Relaxed surfaces of Be7SO6 (P63)

Miller indices refer to the conventional cell with roughly a = 7.4 Å, c = 4.5 Å. A slab's termination, or an adsorbate's site, needn't be the most stable one. Unless it was free, the lattice is the bulk crystal's, which may come from another functional.

A (11-20) slab (42 Be, 36 O and 6 S atoms), relaxed in r2SCAN+rVV10:
84
Lattice="4.559 0 0 0 12.8648 0 0 0 24.7412" pbc="T T F"
S 0.536 4.382 6.275
Be 2.405 4.426 7.008
O 0.592 1.537 7.624
O 2.888 5.784 7.58
Be 4.412 5.758 7.589
Be 2.106 1.595 7.788
Be 4.52 2.968 7.847
O 2.829 3.072 7.825
O 0.579 11.651 7.845
Be 2.084 11.643 8.085
Be 4.544 0.227 8.316
O 2.805 0.199 8.356
O 0.581 8.825 8.438
Be 4.503 10.32 8.505
Be 2.084 8.936 8.719
O 2.844 10.354 8.688
O 0.539 6.199 8.965
Be 2.247 6.224 8.962
Be 2.197 3.644 9.322
O 0.57 3.527 9.38
Be 4.53 7.714 9.443
O 2.802 7.722 9.507
Be 2.195 0.375 9.974
O 0.587 0.589 10.018
O 2.812 5.003 9.996
Be 4.524 4.962 9.964
Be 0.351 2.167 10.461
S 2.873 2.171 10.477
S 0.576 10.697 10.477
Be 2.638 10.699 10.543
O 0.536 7.871 11.115
Be 2.242 7.916 11.103
O 2.86 12.26 11.095
Be 4.51 12.475 11.138
O 0.532 5.184 11.503
Be 2.249 5.179 11.541
O 2.858 9.436 11.571
Be 4.503 9.29 11.728
O 0.573 2.437 12.123
O 2.815 6.651 12.061
Be 4.525 6.667 12.082
Be 2.204 2.503 12.342
Be 4.483 3.929 12.4
O 2.853 3.996 12.618
O 0.535 12.646 12.68
Be 2.246 12.63 12.659
Be 2.223 10.007 13.013
O 2.812 1.249 13.239
Be 4.528 1.253 13.201
O 0.578 9.862 13.17
Be 2.231 6.822 13.603
O 0.581 7.037 13.646
O 2.815 11.427 13.626
Be 4.521 11.382 13.638
Be 0.359 8.598 14.198
S 0.593 4.261 14.264
Be 2.631 4.266 14.28
S 2.856 8.6 14.264
O 0.533 1.429 14.746
O 2.866 5.843 14.724
Be 2.245 1.471 14.777
Be 4.474 6.058 14.768
O 0.522 11.575 15.235
Be 2.25 11.583 15.298
Be 4.476 2.789 15.419
O 2.85 2.905 15.361
O 2.819 0.234 15.776
Be 4.526 0.208 15.779
Be 4.363 10.361 16.022
O 0.564 8.943 16.053
Be 2.224 8.977 16.236
O 2.86 10.472 16.303
O 0.525 6.233 16.386
Be 2.265 6.206 16.425
Be 4.363 7.655 16.656
O 0.549 3.36 16.917
Be 2.241 3.465 16.894
O 2.859 7.646 16.897
Be 4.386 4.837 16.953
O 2.871 4.896 17.118
O 0.608 0.649 17.161
Be 2.132 0.674 17.153
Be 0.126 2.007 17.733
S 2.815 2.051 18.466

A (11-20) slab (42 Be, 36 O and 6 S atoms), relaxed in r2SCAN+rVV10 with the first 32 atoms held:
84
Lattice="4.559 0 0 0 12.8648 0 0 0 25.0303" pbc="T T F"
Be 2.194 10.001 10.514
O 0.561 9.861 10.685
O 2.796 1.254 10.803
Be 4.512 1.262 10.766
Be 2.194 6.797 11.129
O 2.796 11.421 11.131
Be 4.512 11.385 11.144
O 0.561 7.015 11.165
S 0.576 4.288 11.746
Be 2.615 4.288 11.746
Be 0.336 8.577 11.746
S 2.856 8.577 11.746
Be 2.232 1.479 12.349
O 2.841 5.849 12.328
O 0.517 1.444 12.361
Be 4.473 6.068 12.363
O 0.517 11.61 12.689
Be 2.232 11.603 12.726
O 2.841 3.004 12.807
Be 4.473 2.864 12.978
O 2.796 0.19 13.304
Be 4.512 0.218 13.329
O 0.561 8.854 13.389
Be 2.194 8.932 13.596
Be 4.473 10.366 13.61
O 2.841 10.444 13.817
O 0.517 6.243 13.902
Be 2.232 6.214 13.877
Be 2.194 3.568 14.227
O 0.561 3.428 14.399
O 2.796 7.687 14.517
Be 4.512 7.694 14.48
O 0.569 3.595 7.067
Be 2.045 3.804 7.082
S 0.505 10.607 7.529
O 2.842 5.006 7.566
O 0.577 0.618 7.696
S 2.885 2.121 7.701
Be 4.353 4.755 7.684
Be 2.034 0.379 7.753
Be 0.321 2.168 7.951
Be 2.382 10.719 8.213
Be 4.489 12.378 8.575
O 2.808 12.21 8.66
O 0.589 7.921 8.82
O 0.512 5.235 9.037
Be 2.219 5.243 9.024
Be 2.098 7.99 8.987
Be 4.531 9.338 9.113
O 2.826 9.456 9.069
O 2.803 6.672 9.607
Be 4.521 6.712 9.621
O 0.567 2.435 9.658
Be 2.205 2.492 9.786
Be 4.481 3.925 9.926
O 2.843 3.979 10.083
O 0.513 12.613 10.195
Be 2.207 12.634 10.229
Be 2.221 0.398 14.838
O 0.556 0.592 14.799
Be 4.468 4.935 14.843
O 2.803 4.975 14.805
Be 0.23 2.095 15.204
S 2.811 2.204 15.597
S 0.576 10.744 15.616
Be 2.602 10.696 15.616
O 0.511 7.842 16.072
Be 2.243 7.915 16.104
O 2.835 12.341 16.097
Be 4.456 12.577 16.135
Be 4.325 9.176 16.433
O 0.494 5.192 16.487
O 2.85 9.349 16.489
Be 2.211 5.246 16.632
Be 4.326 6.583 16.693
O 2.833 6.677 16.902
O 0.587 0.309 17.406
Be 2.128 0.358 17.355
Be 4.351 4.077 17.453
O 2.843 4.181 17.629
Be 2.146 2.803 17.897
O 0.58 2.857 17.924
Be 4.379 1.499 18.034
O 2.857 1.408 18.266

A (10-10) slab (28 Be, 24 O and 4 S atoms), relaxed in r2SCAN+rVV10 with the first 20 atoms held:
56
Lattice="4.559 0 0 0 7.4275 0 0 0 26.1" pbc="T T F"
Be 2.194 4.331 10.733
O 0.561 4.295 10.951
O 2.796 0.943 11.623
Be 4.512 0.98 11.63
O 0.517 6.813 11.813
Be 2.232 6.825 11.848
Be 0.336 3.714 12.513
S 2.856 3.714 12.513
O 0.561 2.071 12.79
Be 2.194 1.864 12.868
Be 4.473 6.195 13.232
O 2.841 6.366 13.373
O 0.561 4.775 13.797
Be 2.194 4.946 13.937
Be 4.473 1.85 14.302
O 2.841 1.643 14.38
S 0.576 0 14.657
Be 2.615 0 14.657
Be 4.512 4.316 15.321
O 2.796 4.328 15.357
Be 4.316 2.178 7.124
O 2.842 2.391 7.113
O 0.555 0.948 7.528
Be 2.064 1.218 7.698
S 0.597 3.817 7.86
Be 2.603 3.736 8.119
O 2.842 5.396 8.105
Be 4.32 5.546 8.191
O 2.779 0.539 8.971
Be 4.496 0.54 8.957
O 0.504 6.442 9.235
Be 2.214 6.401 9.163
O 2.843 3.15 9.75
Be 4.482 3.136 9.92
O 0.514 1.601 10.168
Be 2.241 1.593 10.165
O 2.794 5.863 10.638
Be 4.49 5.829 10.665
Be 2.214 2.701 15.508
O 0.518 2.756 15.521
O 2.836 6.878 16.322
Be 4.479 6.81 16.424
O 0.524 5.289 16.519
Be 2.214 5.342 16.517
O 2.793 2.15 17.012
Be 4.516 2.145 17.093
O 0.539 0.552 17.446
Be 2.211 0.619 17.379
Be 2.093 3.257 17.941
O 2.81 4.699 18.037
Be 4.54 4.665 18.04
O 0.58 3.19 18.108
Be 0.121 7.219 18.818
O 0.596 5.764 19.02
Be 2.109 5.775 19.001
S 2.809 0.209 19.435

A (21-30) slab (70 Be, 60 O and 10 S atoms), relaxed in r2SCAN+rVV10 with the first 51 atoms held:
140
Lattice="4.559 0 0 0 19.6513 0 0 0 25.5724" pbc="T T F"
O 2.796 8.072 10.628
Be 4.512 8.072 10.59
Be 2.232 18.598 10.56
O 2.796 0.481 10.854
Be 4.512 0.513 10.872
S 0.576 11.229 10.98
Be 2.615 11.229 10.98
Be 2.194 3.973 11.122
O 0.561 3.868 11.316
O 2.841 12.872 11.256
Be 4.473 13.093 11.25
O 2.796 5.484 11.46
Be 4.512 5.452 11.479
O 0.561 16.023 11.731
Be 4.473 17.549 11.662
Be 2.194 16.139 11.919
O 2.841 17.665 11.851
O 0.517 8.553 12.122
Be 2.232 8.585 12.103
Be 2.194 0.943 12.331
O 0.561 1.164 12.325
O 2.841 10.169 12.265
Be 4.473 10.064 12.46
Be 0.336 2.807 12.601
S 2.856 2.807 12.601
Be 2.232 13.524 12.709
O 0.517 13.556 12.728
O 0.517 5.965 12.954
Be 2.232 5.965 12.992
Be 4.512 15.09 13.021
O 2.796 15.09 13.059
O 2.796 7.499 13.285
Be 4.512 7.531 13.304
S 0.576 18.248 13.412
Be 2.615 18.248 13.412
Be 2.194 10.991 13.553
O 2.841 0.239 13.688
Be 4.473 0.46 13.682
O 0.561 10.886 13.748
O 2.796 12.502 13.891
Be 4.512 12.47 13.91
Be 4.473 4.916 14.094
O 0.561 3.39 14.162
O 2.841 5.032 14.282
Be 2.194 3.506 14.35
Be 2.232 15.603 14.534
O 0.517 15.571 14.553
O 2.841 17.187 14.696
Be 2.194 7.962 14.763
O 0.561 8.183 14.756
Be 4.473 17.082 14.891
O 0.561 1.817 6.931
Be 4.331 3.102 7.017
O 2.848 3.332 7.052
Be 2.052 2.031 7.2
S 2.82 8.729 7.255
O 0.574 14.261 7.406
O 2.853 15.717 7.403
Be 2.101 14.353 7.552
O 0.613 6.945 7.722
Be 4.369 15.574 7.674
Be 2.121 6.91 7.78
Be 0.107 8.346 7.922
O 0.569 19.103 8.007
Be 4.506 0.89 8.095
O 2.783 0.972 8.178
O 0.572 11.644 8.201
Be 2.068 19.219 8.194
S 0.574 4.253 8.411
Be 2.08 11.687 8.444
O 2.795 13.116 8.417
Be 4.525 13.127 8.361
Be 2.611 4.168 8.456
Be 2.189 16.611 8.575
O 2.846 5.954 8.813
Be 4.477 6.094 8.838
O 0.552 16.526 8.751
O 2.803 18.101 9.013
Be 4.518 18.062 9.017
Be 4.477 10.589 9.188
O 0.54 9.029 9.294
Be 2.208 9.124 9.351
O 2.837 10.644 9.418
O 0.525 1.551 9.712
Be 2.219 1.597 9.716
O 2.841 3.17 9.814
Be 4.493 3.064 9.99
Be 2.186 13.623 9.967
O 0.571 13.828 9.963
Be 0.344 15.442 10.164
S 2.851 15.483 10.153
O 0.517 6.521 10.337
Be 2.228 6.51 10.316
O 0.521 18.579 10.545
Be 0.328 9.843 15.013
S 2.845 9.836 15.019
O 0.518 0.926 15.125
Be 2.229 0.889 15.086
Be 4.507 2.466 15.42
Be 2.236 13.008 15.434
O 2.799 2.471 15.463
O 0.513 12.984 15.471
Be 4.503 14.544 15.693
O 2.801 14.592 15.703
S 0.569 5.557 15.871
Be 2.625 5.607 15.852
O 2.851 7.222 16.045
Be 4.469 7.425 16.044
Be 2.234 17.945 16.099
O 0.552 17.812 16.197
O 2.799 19.485 16.253
Be 4.512 19.432 16.355
O 0.553 10.42 16.603
Be 4.487 11.94 16.702
O 2.818 12.049 16.732
Be 2.196 10.478 16.827
O 0.526 2.931 17.02
Be 2.244 2.954 17.026
Be 2.243 15.146 17.242
O 0.556 15.182 17.188
O 2.836 4.485 17.298
Be 0.131 16.75 17.304
Be 4.474 4.405 17.463
Be 2.114 0.539 17.558
O 0.516 7.933 17.59
Be 2.246 7.92 17.646
Be 4.359 9.36 17.559
O 0.584 0.393 17.679
Be 4.387 1.724 17.808
O 2.851 9.409 17.799
S 2.801 17.062 17.934
O 2.864 1.816 17.99
Be 2.378 12.786 18.072
Be 4.402 14.201 18.246
O 2.898 14.187 18.278
Be 2.094 5.463 18.351
Be 4.383 6.689 18.457
O 0.577 5.329 18.618
O 2.856 6.784 18.596
S 0.546 12.392 18.768

A (12-30) slab (70 Be, 60 O and 10 S atoms), relaxed in r2SCAN+rVV10:
140
Lattice="4.559 0 0 0 19.6513 0 0 0 24.3994" pbc="T T F"
S 0.514 18.177 6.354
O 0.571 9.79 7.031
O 0.577 12.612 6.976
Be 2.043 1.118 7.065
O 0.587 1.364 7.065
O 0.577 4.44 7.081
Be 2.045 4.603 7.092
Be 2.383 18.158 7.075
O 0.569 7.149 7.172
Be 2.076 12.562 7.222
S 2.91 2.859 7.268
Be 2.06 9.844 7.346
O 0.597 15.292 7.258
Be 2.065 7.183 7.394
Be 4.492 11.209 7.394
Be 2.105 15.328 7.425
Be 0.329 2.874 7.595
O 2.842 11.209 7.586
Be 4.504 0.093 7.688
O 2.804 5.821 7.735
Be 4.531 5.771 7.704
Be 4.515 8.489 7.738
Be 4.54 13.912 7.718
Be 4.534 16.661 7.713
O 2.832 16.773 7.718
O 2.809 13.886 7.757
O 2.817 19.566 7.753
O 2.793 8.512 7.877
O 0.532 0.024 9.329
O 0.59 2.794 9.295
O 0.544 5.671 9.34
O 0.573 16.958 9.305
Be 2.191 17.078 9.268
Be 2.227 0.042 9.364
Be 2.227 2.817 9.399
Be 2.229 5.635 9.366
S 0.578 11.217 9.408
Be 2.194 13.774 9.383
Be 2.638 11.208 9.483
O 0.59 13.978 9.462
O 0.554 8.364 9.553
Be 2.224 8.417 9.554
Be 4.515 4.224 9.839
O 2.865 4.223 9.994
O 2.816 1.424 10.11
Be 4.547 1.416 10.09
O 2.812 18.338 10.095
Be 4.535 18.3 10.066
O 2.815 6.954 10.163
Be 4.547 6.978 10.206
Be 0.352 15.444 10.156
S 2.877 15.455 10.18
O 2.863 9.793 10.26
O 2.864 12.624 10.326
Be 4.515 9.614 10.399
Be 4.515 12.823 10.404
O 0.535 18.228 11.646
O 0.541 1.295 11.725
Be 2.254 1.356 11.719
S 0.599 4.201 11.729
Be 2.639 4.187 11.694
Be 2.213 6.816 11.703
Be 2.248 18.224 11.686
O 0.585 7.024 11.813
Be 2.216 10.075 11.785
O 0.575 15.406 11.84
O 0.585 9.908 11.924
Be 2.25 12.702 11.928
O 0.54 12.709 11.956
Be 2.204 15.44 12.069
Be 4.484 16.844 12.331
O 2.819 19.575 12.443
O 2.865 2.725 12.475
Be 4.529 19.582 12.471
Be 4.495 2.558 12.614
O 2.865 5.609 12.587
O 2.854 16.879 12.559
Be 4.493 5.817 12.697
Be 0.36 8.446 12.705
S 2.879 8.431 12.67
O 2.82 11.338 12.675
Be 4.533 11.277 12.681
Be 4.528 14.06 12.713
O 2.814 14.057 12.753
Be 2.235 3.019 14
Be 2.236 19.462 13.996
O 0.584 0.009 14.073
O 0.584 2.84 14.139
O 0.536 5.679 14.236
Be 2.268 5.655 14.194
S 0.597 16.83 14.22
Be 2.632 16.84 14.243
O 0.537 11.209 14.289
Be 2.268 11.217 14.309
O 0.532 13.946 14.304
Be 2.255 13.984 14.333
O 0.586 8.41 14.406
Be 2.236 8.409 14.561
Be 4.504 4.216 14.846
O 2.834 4.269 14.846
Be 0.358 1.425 14.917
O 2.869 18.306 14.937
S 2.858 1.416 14.991
Be 4.508 6.998 15.034
Be 4.507 9.816 15.001
Be 4.507 12.591 15.035
Be 4.474 18.51 15.016
O 2.823 6.962 15.059
O 2.87 9.839 15.104
O 2.811 12.609 15.071
Be 4.47 15.207 15.131
O 2.853 15.327 15.094
O 0.513 4.121 16.522
O 0.537 12.718 16.646
O 0.53 18.398 16.643
Be 2.235 4.144 16.662
O 0.524 6.812 16.664
Be 2.251 6.862 16.695
Be 2.224 12.54 16.711
O 0.553 15.511 16.682
Be 2.254 15.624 16.687
Be 2.26 18.372 16.681
O 0.563 1.424 16.814
Be 2.609 9.759 16.804
Be 2.213 1.424 17.006
Be 4.345 5.45 17.005
Be 4.385 16.957 16.974
Be 4.34 2.789 17.053
S 0.63 9.774 17.131
O 2.877 16.993 17.141
Be 4.356 0.071 17.178
O 2.848 5.484 17.228
Be 4.325 8.03 17.308
O 2.857 8.193 17.318
O 2.867 11.269 17.335
Be 4.323 11.515 17.334
Be 0.103 14.126 17.324
O 2.857 0.021 17.423
O 2.851 2.843 17.368
S 2.793 14.107 18.046

A (21-30) slab (70 Be, 60 O and 10 S atoms), relaxed in r2SCAN+rVV10:
140
Lattice="4.559 0 0 0 19.6513 0 0 0 25.8606" pbc="T T F"
S 0.538 16.864 6.727
O 0.608 4.323 6.793
Be 2.131 4.267 7.04
O 2.895 2.941 7.336
Be 4.453 3.008 7.369
Be 2.405 17.046 7.444
O 2.893 5.54 7.478
Be 4.436 5.511 7.521
O 0.59 9.655 7.604
Be 2.076 9.873 7.61
O 2.862 11.153 7.85
O 2.892 18.479 7.766
Be 4.418 18.453 7.779
O 0.6 1.735 7.966
Be 4.374 10.923 8.002
Be 2.122 1.868 8.096
Be 4.522 15.77 8.528
O 2.831 15.87 8.494
Be 2.2 6.417 8.571
O 0.576 6.667 8.559
S 2.87 8.329 8.574
O 0.594 14.321 8.566
Be 0.345 8.384 8.666
Be 2.112 14.42 8.726
O 0.546 19.078 9.078
Be 2.252 19.122 9.068
Be 4.53 1 9.239
O 0.529 11.667 9.235
Be 2.24 11.683 9.233
O 2.811 1.032 9.314
S 0.558 4.096 9.56
O 2.808 13.198 9.566
Be 4.529 13.245 9.562
O 0.57 16.57 9.95
Be 2.198 16.681 9.871
Be 2.507 4.32 10.008
Be 4.523 6.011 9.985
O 2.86 5.862 10.083
O 0.583 8.966 10.323
Be 4.5 10.511 10.341
O 2.815 18.132 10.292
Be 4.526 18.084 10.266
Be 2.231 9.076 10.462
O 2.865 10.61 10.506
O 0.535 1.523 10.838
Be 2.234 1.56 10.8
O 2.855 3.175 11.037
Be 2.198 13.586 11.083
O 0.574 13.813 11.085
Be 4.518 3.041 11.162
Be 0.344 15.458 11.249
S 2.865 15.456 11.279
O 0.55 6.503 11.453
Be 2.259 6.523 11.472
Be 4.547 8.06 11.646
O 2.825 8.08 11.687
O 0.531 18.609 11.725
Be 2.245 18.613 11.766
O 2.811 0.511 12.003
Be 4.526 0.529 12.022
S 0.604 11.215 12.065
Be 2.639 11.195 12.076
Be 2.213 3.988 12.362
O 2.859 12.85 12.382
Be 4.49 13.076 12.387
O 0.585 3.877 12.471
Be 4.538 5.442 12.677
O 2.822 5.498 12.676
O 0.569 16.029 12.824
Be 4.479 17.546 12.83
Be 2.199 16.142 13.031
O 2.848 17.659 13.036
O 0.542 8.539 13.184
Be 2.259 8.595 13.184
O 2.864 10.16 13.39
Be 2.21 0.96 13.474
O 0.579 1.187 13.478
Be 4.492 10.049 13.498
Be 0.359 2.841 13.785
S 2.883 2.822 13.795
Be 2.247 13.508 13.838
O 0.532 13.526 13.857
O 2.811 15.079 14.135
Be 4.525 15.075 14.095
O 0.546 5.956 14.174
Be 2.267 5.977 14.215
O 2.829 7.534 14.407
Be 4.539 7.514 14.388
S 0.586 18.232 14.582
Be 2.624 18.229 14.612
Be 2.238 10.995 14.699
O 2.854 0.224 14.776
Be 4.477 0.451 14.777
O 0.576 10.862 14.824
O 2.814 12.514 15.023
Be 4.514 12.477 15.061
O 0.585 3.427 15.355
Be 4.51 4.961 15.398
Be 2.221 3.526 15.52
O 2.862 5.07 15.538
O 0.535 15.556 15.569
Be 2.246 15.604 15.595
O 0.58 8.174 15.777
Be 2.243 8.026 15.875
Be 0.227 9.717 15.852
O 2.849 17.118 15.911
Be 4.478 17.006 15.989
O 0.528 0.839 16.294
Be 2.249 0.791 16.299
S 2.838 9.94 16.301
O 0.532 13.004 16.547
O 2.809 2.37 16.626
Be 4.52 2.354 16.627
Be 2.251 13.036 16.622
O 2.826 14.61 16.782
Be 4.531 14.565 16.792
Be 4.392 19.268 17.135
Be 2.625 5.652 17.195
S 0.59 5.707 17.286
O 2.856 7.37 17.301
Be 4.479 7.619 17.29
Be 2.242 17.918 17.333
O 2.874 19.367 17.295
O 0.551 17.818 17.366
Be 4.402 12.169 17.764
Be 2.095 3.114 17.859
O 2.88 12.301 17.895
O 0.583 2.884 18.011
O 0.612 15.209 18.095
Be 2.139 15.235 18.082
Be 4.356 4.164 18.251
O 2.869 4.381 18.257
Be 2.156 8.526 18.34
O 0.613 8.497 18.383
Be 0.125 16.642 18.417
Be 2.173 11.028 18.492
O 0.616 11.096 18.524
Be 4.41 9.77 18.821
O 2.888 9.714 19.067
S 2.817 16.824 19.134

A (10-10) slab (28 Be, 24 O and 4 S atoms), relaxed in r2SCAN+rVV10:
56
Lattice="4.559 0 0 0 7.4275 0 0 0 26.0854" pbc="T T F"
O 2.848 2.284 6.912
Be 2.059 1.008 7.102
O 0.575 0.782 7.157
Be 4.348 2.101 7.153
O 0.528 3.173 8.098
Be 2.242 3.199 8.099
O 2.875 4.606 8.134
Be 4.382 4.603 8.287
Be 0.332 0 8.611
S 2.863 7.385 8.56
O 0.567 5.812 9.036
Be 2.199 5.593 9.128
Be 4.478 2.438 9.564
O 2.863 2.583 9.695
O 0.578 1.023 10.011
Be 2.224 1.163 10.123
Be 4.475 5.606 10.59
O 2.851 5.402 10.665
S 0.593 3.74 10.9
Be 2.633 3.702 10.905
Be 4.533 0.591 11.547
O 2.817 0.585 11.565
Be 2.254 6.446 11.808
O 0.536 6.488 11.825
O 2.856 3.132 12.461
Be 4.489 3.099 12.674
O 0.535 1.559 12.817
Be 2.249 1.575 12.787
O 2.814 5.868 13.268
Be 4.528 5.852 13.299
Be 2.209 4.328 13.412
O 0.576 4.296 13.624
O 2.815 0.94 14.261
Be 4.533 0.981 14.278
O 0.537 6.843 14.52
Be 2.253 6.836 14.539
Be 0.353 3.726 15.181
S 2.872 3.687 15.185
O 0.572 2.025 15.42
Be 2.196 1.821 15.496
Be 4.503 6.264 15.962
O 2.858 6.405 16.075
O 0.583 4.845 16.39
Be 2.198 4.99 16.521
O 2.847 1.615 17.049
Be 4.479 1.835 16.957
S 0.584 0.043 17.525
Be 2.612 0 17.474
Be 2.102 2.825 17.798
O 0.595 2.821 17.952
Be 4.522 4.229 17.987
O 2.807 4.254 17.988
Be 2.068 5.327 18.932
O 2.855 6.645 18.929
Be 4.338 6.42 18.984
O 0.569 5.143 19.174

A (10-10) slab (42 Be, 36 O and 6 S atoms), relaxed in r2SCAN+rVV10 with the first 36 atoms held:
84
Lattice="4.559 0 0 0 7.4275 0 0 0 32.5324" pbc="T T F"
Be 0.336 3.714 12.513
S 2.856 3.714 12.513
O 0.561 2.071 12.79
Be 2.194 1.864 12.868
Be 4.473 6.195 13.232
O 2.841 6.366 13.373
O 0.561 4.775 13.797
Be 2.194 4.946 13.937
Be 4.473 1.85 14.302
O 2.841 1.643 14.38
S 0.576 0 14.657
Be 2.615 0 14.657
Be 4.512 4.316 15.321
O 2.796 4.328 15.357
Be 2.232 2.734 15.539
O 0.517 2.77 15.546
O 2.841 6.846 16.218
Be 4.473 6.81 16.436
O 0.517 5.272 16.611
Be 2.232 5.296 16.583
Be 4.512 2.131 17.019
O 2.796 2.156 16.991
Be 2.194 0.617 17.166
O 0.561 0.581 17.384
O 2.796 4.657 18.055
Be 4.512 4.694 18.062
O 0.517 3.099 18.245
Be 2.232 3.111 18.28
Be 0.336 0 18.945
S 2.856 0 18.945
O 0.561 5.785 19.222
Be 2.194 5.578 19.3
Be 4.473 2.481 19.665
O 2.841 2.652 19.805
O 0.561 1.061 20.229
Be 2.194 1.232 20.369
Be 4.318 2.166 7.113
O 2.844 2.374 7.108
O 0.557 0.939 7.528
Be 2.066 1.206 7.698
S 0.603 3.82 7.808
Be 2.603 3.728 8.109
O 2.846 5.387 8.119
Be 4.325 5.538 8.195
O 2.781 0.531 8.974
Be 4.498 0.532 8.955
O 0.509 6.439 9.24
Be 2.218 6.396 9.173
O 2.847 3.14 9.735
Be 4.487 3.126 9.885
O 0.517 1.597 10.162
Be 2.243 1.588 10.16
Be 2.209 4.32 10.713
Be 4.498 5.832 10.667
O 2.797 5.863 10.65
O 0.563 4.273 10.881
O 2.798 0.955 11.627
Be 4.51 1.008 11.632
O 0.518 6.825 11.84
Be 2.233 6.826 11.871
Be 4.479 5.563 20.732
O 2.841 5.35 20.812
S 0.574 3.718 21.094
Be 2.616 3.729 21.131
Be 4.525 0.592 21.735
O 2.797 0.612 21.783
Be 2.219 6.416 21.939
O 0.523 6.468 21.951
O 2.838 3.164 22.763
O 0.527 1.57 22.946
Be 2.218 1.623 22.947
Be 4.484 3.092 22.859
O 2.797 5.862 23.445
Be 4.519 5.857 23.526
Be 2.213 4.334 23.822
O 0.542 4.265 23.882
Be 2.096 6.97 24.373
Be 4.544 0.949 24.466
O 2.813 0.983 24.467
O 0.584 6.901 24.539
Be 0.123 3.503 25.252
O 0.599 2.048 25.449
Be 2.112 2.059 25.432
S 2.811 3.92 25.873

A (11-20) slab (70 Be, 60 O and 10 S atoms), relaxed in r2SCAN+rVV10 with the first 54 atoms held:
140
Lattice="4.559 0 0 0 12.8648 0 0 0 32.1687" pbc="T T F"
O 2.841 4.011 12.585
Be 2.232 12.647 12.645
O 0.517 12.675 12.67
Be 2.194 10.001 12.995
Be 4.512 1.262 13.248
O 0.561 9.861 13.166
O 2.796 1.254 13.284
Be 2.194 6.797 13.61
O 0.561 7.015 13.646
O 2.796 11.421 13.613
Be 4.512 11.385 13.625
S 0.576 4.288 14.227
Be 2.615 4.288 14.227
Be 0.336 8.577 14.227
S 2.856 8.577 14.227
O 0.517 1.444 14.842
Be 2.232 1.479 14.83
O 2.841 5.849 14.809
Be 4.473 6.068 14.845
O 0.517 11.61 15.171
Be 2.232 11.603 15.207
O 2.841 3.004 15.289
Be 4.473 2.864 15.46
O 2.796 0.19 15.785
Be 4.512 0.218 15.81
O 0.561 8.854 15.87
Be 2.194 8.932 16.077
Be 4.473 10.366 16.092
O 2.841 10.444 16.298
O 0.517 6.243 16.383
Be 2.232 6.214 16.359
Be 2.194 3.568 16.709
O 0.561 3.428 16.88
O 2.796 7.687 16.998
Be 4.512 7.694 16.961
Be 2.194 0.365 17.324
O 2.796 4.988 17.327
Be 4.512 4.953 17.339
O 0.561 0.583 17.36
Be 0.336 2.144 17.941
S 2.856 2.144 17.941
S 0.576 10.721 17.941
Be 2.615 10.721 17.941
Be 2.232 7.912 18.544
O 2.841 12.282 18.523
O 0.517 7.876 18.556
Be 4.473 12.5 18.559
O 0.517 5.178 18.884
Be 2.232 5.171 18.921
O 2.841 9.436 19.002
Be 4.473 9.296 19.174
O 2.796 6.622 19.499
Be 4.512 6.65 19.524
O 0.561 2.421 19.584
S 0.521 4.377 6.273
Be 2.391 4.424 7.007
O 0.578 1.535 7.617
O 2.873 5.786 7.569
Be 4.397 5.76 7.58
Be 2.092 1.595 7.784
Be 4.507 2.965 7.847
O 2.814 3.07 7.828
O 0.565 11.651 7.847
Be 2.068 11.644 8.089
Be 4.531 0.229 8.317
O 2.79 0.201 8.357
O 0.566 8.829 8.446
Be 4.49 10.323 8.514
Be 2.069 8.937 8.726
O 2.828 10.357 8.699
O 0.525 6.2 8.955
Be 2.232 6.225 8.953
Be 2.183 3.64 9.323
O 0.556 3.522 9.38
Be 4.515 7.713 9.447
O 2.786 7.719 9.508
Be 2.179 0.38 9.97
O 0.571 0.595 10.01
O 2.798 5.005 9.982
Be 4.51 4.963 9.954
Be 0.337 2.167 10.469
S 2.857 2.17 10.491
S 0.56 10.704 10.484
Be 2.626 10.699 10.539
O 0.52 7.868 11.117
Be 2.224 7.909 11.107
O 2.844 12.268 11.095
Be 4.494 12.49 11.136
O 0.52 5.185 11.482
Be 2.231 5.181 11.522
O 2.842 9.432 11.567
Be 4.491 9.289 11.734
O 0.559 2.434 12.141
O 2.797 6.64 12.072
Be 4.514 6.66 12.094
Be 2.188 2.506 12.358
Be 4.473 3.937 12.384
Be 2.194 2.496 19.785
Be 4.468 3.927 19.811
O 2.838 3.999 20.028
Be 2.235 12.637 20.075
O 0.518 12.657 20.097
Be 2.211 10.009 20.435
Be 4.511 1.251 20.647
O 0.562 9.865 20.602
O 2.799 1.247 20.686
Be 2.214 6.807 21.033
O 0.564 7.029 21.074
O 2.8 11.429 21.052
Be 4.504 11.388 21.062
Be 0.346 8.598 21.63
S 0.578 4.262 21.678
Be 2.617 4.266 21.7
S 2.839 8.593 21.684
O 0.518 1.427 22.187
Be 2.23 1.469 22.215
O 2.851 5.838 22.158
Be 4.459 6.053 22.199
O 0.507 11.578 22.66
Be 2.236 11.584 22.722
Be 4.462 2.792 22.846
O 2.835 2.91 22.789
O 2.804 0.232 23.213
Be 4.511 0.208 23.216
Be 4.348 10.36 23.442
O 0.549 8.94 23.47
Be 2.211 8.974 23.655
O 2.846 10.469 23.723
O 0.51 6.231 23.812
Be 2.251 6.203 23.852
Be 4.348 7.654 24.08
O 0.535 3.362 24.34
Be 2.227 3.467 24.321
O 2.844 7.646 24.322
Be 4.371 4.838 24.385
O 0.594 0.646 24.599
Be 2.117 0.672 24.588
O 2.857 4.897 24.552
Be 0.111 2.008 25.162
S 2.801 2.055 25.895
